Relaxed crystal structures

LiBa4W2N7 (P2/c), relaxed in r2SCAN+rVV10:
{"group": "P2/c", "cell": {"a": 10.406, "b": 6.431, "c": 17.176, "beta": 117.32}, "sites": [["Li", "4g", 0.1368, 0.0333, 0.2605], ["Ba", "2e", 0, 0.5035, 0.25], ["Ba", "2f", 0.5, 0.8012, 0.25], ["Ba", "4g", 0.1959, 0.3503, 0.1204], ["Ba", "4g", 0.2433, 0.2218, 0.4831], ["Ba", "4g", 0.3449, 0.2712, 0.9226], ["W", "4g", 0.0196, 0.1684, 0.599], ["W", "4g", 0.4539, 0.2701, 0.3465], ["N", "2a", 0, 0, 0], ["N", "2f", 0.5, 0.2582, 0.25], ["N", "4g", 0.0693, 0.0255, 0.8471], ["N", "4g", 0.073, 0.4234, 0.9336], ["N", "4g", 0.2088, 0.2156, 0.6799], ["N", "4g", 0.2574, 0.312, 0.3085], ["N", "4g", 0.4425, 0.4879, 0.0825], ["N", "4g", 0.4778, 0.0292, 0.0896]]}

CrWSi4N8 (P-6m2), relaxed in r2SCAN+rVV10:
{"group": "P-6m2", "cell": {"a": 2.869, "c": 19.554}, "sites": [["W", "1a", 0, 0, 0], ["Cr", "1b", 0, 0, 0.5], ["N", "2h", "1/3", "2/3", 0.0643], ["Si", "2h", "1/3", "2/3", 0.1529], ["N", "2i", "2/3", "1/3", 0.1785], ["N", "2i", "2/3", "1/3", 0.4419], ["Si", "2i", "2/3", "1/3", 0.353], ["N", "2h", "1/3", "2/3", 0.3272]]}

W3Si6C6N14 (P-62m), relaxed in r2SCAN+rVV10:
{"group": "P-62m", "cell": {"a": 4.951, "c": 13.424}, "sites": [["W", "3f", 0.3332, 0, 0], ["N", "2e", 0, 0, 0.0941], ["N", "4h", "1/3", "2/3", 0.0939], ["Si", "2e", 0, 0, 0.2232], ["Si", "4h", "1/3", "2/3", 0.2228], ["N", "6i", 0.6662, 0, 0.2606], ["N", "2d", "1/3", "2/3", 0.5], ["C", "6k", 0.1657, 0.3322, 0.5]]}

W3Si6C6N14 (P-62m), no spin, relaxed in r2SCAN+rVV10:
{"group": "P-62m", "cell": {"a": 4.95, "c": 13.426}, "sites": [["W", "3f", 0.6667, 0, 0], ["N", "6i", 0.3335, 0, 0.0939], ["Si", "6i", 0.3333, 0, 0.2229], ["N", "2e", 0, 0, 0.2603], ["N", "4h", "1/3", "2/3", 0.2608], ["N", "2d", "1/3", "2/3", 0.5], ["C", "6k", 0.1664, 0.3329, 0.5]]}

WSi2N4 (P63/mmc), relaxed in r2SCAN+rVV10:
{"group": "P6_3/mmc", "cell": {"a": 2.892, "c": 20.142}, "sites": [["W", "2c", "1/3", "2/3", 0.25], ["N", "4e", 0, 0, 0.1879], ["Si", "4e", 0, 0, 0.1018], ["N", "4f", "1/3", "2/3", 0.5774]]}

WMoSi4N8 (P-6m2), relaxed in r2SCAN+rVV10:
{"group": "P-6m2", "cell": {"a": 2.892, "c": 19.88}, "sites": [["W", "1a", 0, 0, 0], ["Mo", "1d", "1/3", "2/3", 0.5], ["N", "2h", "1/3", "2/3", 0.0629], ["Si", "2h", "1/3", "2/3", 0.1501], ["N", "2i", "2/3", "1/3", 0.1748], ["N", "2i", "2/3", "1/3", 0.4374], ["Si", "2i", "2/3", "1/3", 0.3502], ["N", "2g", 0, 0, 0.3254]]}

WSi4ON6 (P-6m2), relaxed in r2SCAN+rVV10:
{"group": "P-6m2", "cell": {"a": 2.892, "c": 17.196}, "sites": [["W", "1a", 0, 0, 0], ["O", "1f", "2/3", "1/3", 0.5], ["N", "2h", "1/3", "2/3", 0.0727], ["Si", "2h", "1/3", "2/3", 0.1735], ["N", "2i", "2/3", "1/3", 0.2021], ["Si", "2i", "2/3", "1/3", 0.4057], ["N", "2g", 0, 0, 0.3773]]}

W4Si8N16Se3 (P1), relaxed in r2SCAN+rVV10:
{"group": "P1", "cell": {"a": 5.006, "b": 5.784, "c": 14.648, "alpha": 88.87, "beta": 93.53, "gamma": 90}, "sites": [["W", "1a", 0, 0, 0], ["W", "1a", 0, 0.5, 0], ["W", "1a", 0.5, 0.2499, 0], ["W", "1a", 0.5001, 0.7501, 0.0001], ["N", "1a", 0.3487, -0.0042, 0.0856], ["N", "1a", 0.3489, 0.4957, 0.0856], ["N", "1a", 0.8487, 0.2458, 0.0856], ["N", "1a", 0.849, 0.7456, 0.0856], ["N", "1a", 0.3178, 1.0041, 0.9144], ["N", "1a", 0.318, 0.5045, 0.9145], ["N", "1a", 0.8179, 0.2544, 0.9143], ["N", "1a", 0.8181, 0.7541, 0.9145], ["Si", "1a", 0.3705, -0.0104, 0.2043], ["Si", "1a", 0.3702, 0.4902, 0.204], ["Si", "1a", 0.8699, 0.2396, 0.2042], ["Si", "1a", 0.8706, 0.74, 0.2043], ["Si", "1a", 0.2968, 1.0099, 0.7956], ["Si", "1a", 0.2968, 0.5105, 0.796], ["Si", "1a", 0.7963, 0.2599, 0.7956], ["Si", "1a", 0.7966, 0.7602, 0.7959], ["N", "1a", 0.7098, -0.0121, 0.2377], ["N", "1a", 0.7099, 0.4882, 0.238], ["N", "1a", 0.2094, 0.2383, 0.2377], ["N", "1a", 0.21, 0.7381, 0.2381], ["N", "1a", 0.624, 1.0114, 0.7624], ["N", "1a", 0.6237, 0.5121, 0.7621], ["N", "1a", 0.1246, 0.2621, 0.7625], ["N", "1a", 0.1237, 0.7617, 0.7619], ["Se", "1a", 0.1707, 0.0539, 0.5104], ["Se", "1a", 0.4923, 0.2895, 0.4437], ["Se", "1a", 0.8481, 0.3206, 0.5543]]}

W10Si20N40Se3 (C2), relaxed in r2SCAN+rVV10:
{"group": "C2", "cell": {"a": 5.01, "b": 14.468, "c": 24.527, "beta": 95.69}, "sites": [["W", "4c", 0.0978, 0, 0.2017], ["W", "4c", 0.0978, 0.2, 0.2017], ["W", "4c", 0.0979, 0.4, 0.2017], ["W", "4c", 0.0978, 0.6, 0.2017], ["W", "4c", 0.0979, 0.8, 0.2017], ["N", "4c", 0.4063, 0, 0.1505], ["N", "4c", 0.4063, 0.2, 0.1505], ["N", "4c", 0.4063, 0.4, 0.1505], ["N", "4c", 0.4063, 0.6, 0.1505], ["N", "4c", 0.4064, 0.8, 0.1505], ["N", "4c", 0.4559, 0, 0.253], ["N", "4c", 0.456, 0.2001, 0.2529], ["N", "4c", 0.4562, 0.3999, 0.253], ["N", "4c", 0.456, 0.6, 0.253], ["N", "4c", 0.4561, 0.8, 0.253], ["Si", "4c", 0.3719, 0, 0.0795], ["Si", "4c", 0.3719, 0.2, 0.0794], ["Si", "4c", 0.3719, 0.4, 0.0794], ["Si", "4c", 0.3719, 0.6, 0.0794], ["Si", "4c", 0.3719, 0.8, 0.0794], ["Si", "4c", 0.4909, -0.0001, 0.3241], ["Si", "4c", 0.4905, 0.2001, 0.3238], ["Si", "4c", 0.4906, 0.4, 0.324], ["Si", "4c", 0.4903, 0.5999, 0.324], ["Si", "4c", 0.4906, 0.8001, 0.324], ["N", "4c", 0.6955, 0, 0.0594], ["N", "4c", 0.6956, 0.2, 0.0594], ["N", "4c", 0.6956, 0.4, 0.0594], ["N", "4c", 0.6955, 0.6, 0.0594], ["N", "4c", 0.6956, 0.8, 0.0594], ["N", "4c", 0.8336, -0.0002, 0.344], ["N", "4c", 0.8335, 0.2001, 0.3441], ["N", "4c", 0.8337, 0.4, 0.3443], ["N", "4c", 0.8341, 0.6001, 0.3439], ["N", "4c", 0.8337, 0.7999, 0.3442], ["Se", "2b", 0, 0.5248, 0.5], ["Se", "4c", 0.1523, 0.1257, 0.4668]]}

W4Si8N16Se3 (P-1), relaxed in r2SCAN+rVV10:
{"group": "P-1", "cell": {"a": 5.006, "b": 5.787, "c": 28.021, "alpha": 90.66, "beta": 90.04, "gamma": 90}, "sites": [["W", "2i", 0.0005, 0.0097, 0.1757], ["W", "2i", 0.0005, 0.5097, 0.1757], ["W", "2i", 0.5005, 0.2597, 0.1757], ["W", "2i", 0.5006, 0.7598, 0.1757], ["N", "2i", 0.3337, 0.0072, 0.1311], ["N", "2i", 0.3338, 0.5073, 0.1311], ["N", "2i", 0.8337, 0.2572, 0.1311], ["N", "2i", 0.8337, 0.7573, 0.1311], ["N", "2i", 0.3339, 0.0122, 0.2204], ["N", "2i", 0.3341, 0.5123, 0.2204], ["N", "2i", 0.834, 0.2623, 0.2204], ["N", "2i", 0.8342, 0.7621, 0.2204], ["Si", "2i", 0.3337, 0.0038, 0.0692], ["Si", "2i", 0.3337, 0.5038, 0.0692], ["Si", "2i", 0.8336, 0.2538, 0.0692], ["Si", "2i", 0.8337, 0.7538, 0.0692], ["Si", "2i", 0.3346, 0.0154, 0.2823], ["Si", "2i", 0.3344, 0.516, 0.2822], ["Si", "2i", 0.834, 0.2654, 0.2822], ["Si", "2i", 0.8347, 0.7658, 0.2823], ["N", "2i", 0.667, 0.0028, 0.0517], ["N", "2i", 0.667, 0.5028, 0.0517], ["N", "2i", 0.167, 0.2528, 0.0518], ["N", "2i", 0.167, 0.7528, 0.0517], ["N", "2i", 0.668, 0.0164, 0.2997], ["N", "2i", 0.668, 0.5167, 0.2998], ["N", "2i", 0.1676, 0.2668, 0.2997], ["N", "2i", 0.168, 0.7666, 0.2999], ["Se", "2i", 0.0751, 0.1148, 0.4429], ["Se", "2i", 0.4085, 0.3373, 0.4068], ["Se", "2i", 0.744, 0.389, 0.465]]}

W4Si8N16Se3 (Pc), relaxed in r2SCAN+rVV10:
{"group": "Pc", "cell": {"a": 14.661, "b": 11.573, "c": 5.006, "beta": 93.65}, "sites": [["W", "2a", 0, 0.0625, -0.0001], ["W", "2a", 0.0001, 0.3125, -0.0001], ["W", "2a", 0.0001, 0.5625, 0.0002], ["W", "2a", 0, 0.8125, 0], ["N", "2a", 0.0855, 0.0626, 0.3493], ["N", "2a", 0.0855, 0.3125, 0.3494], ["N", "2a", 0.0856, 0.5625, 0.3495], ["N", "2a", 0.0855, 0.8125, 0.3492], ["N", "2a", 0.9145, 0.0625, 0.3174], ["N", "2a", 0.9147, 0.3126, 0.3175], ["N", "2a", 0.9146, 0.5624, 0.3176], ["N", "2a", 0.9144, 0.8124, 0.3174], ["Si", "2a", 0.2041, 0.0624, 0.3717], ["Si", "2a", 0.2038, 0.3126, 0.3715], ["Si", "2a", 0.2041, 0.5624, 0.3719], ["Si", "2a", 0.204, 0.8126, 0.3712], ["Si", "2a", 0.7958, 0.0624, 0.2958], ["Si", "2a", 0.7963, 0.3127, 0.2956], ["Si", "2a", 0.7961, 0.5624, 0.2955], ["Si", "2a", 0.7958, 0.8126, 0.2952], ["N", "2a", 0.2376, 0.0624, 0.7113], ["N", "2a", 0.2377, 0.3126, 0.7114], ["N", "2a", 0.2379, 0.5625, 0.7116], ["N", "2a", 0.2375, 0.8124, 0.711], ["N", "2a", 0.7624, 0.0624, 0.6228], ["N", "2a", 0.7625, 0.3127, 0.6224], ["N", "2a", 0.7622, 0.5625, 0.6225], ["N", "2a", 0.7627, 0.8123, 0.6233], ["Se", "2a", 0.5037, 0.1025, 0.1693], ["Se", "2a", 0.4448, 0.2262, 0.4923], ["Se", "2a", 0.5562, 0.2318, 0.8466]]}
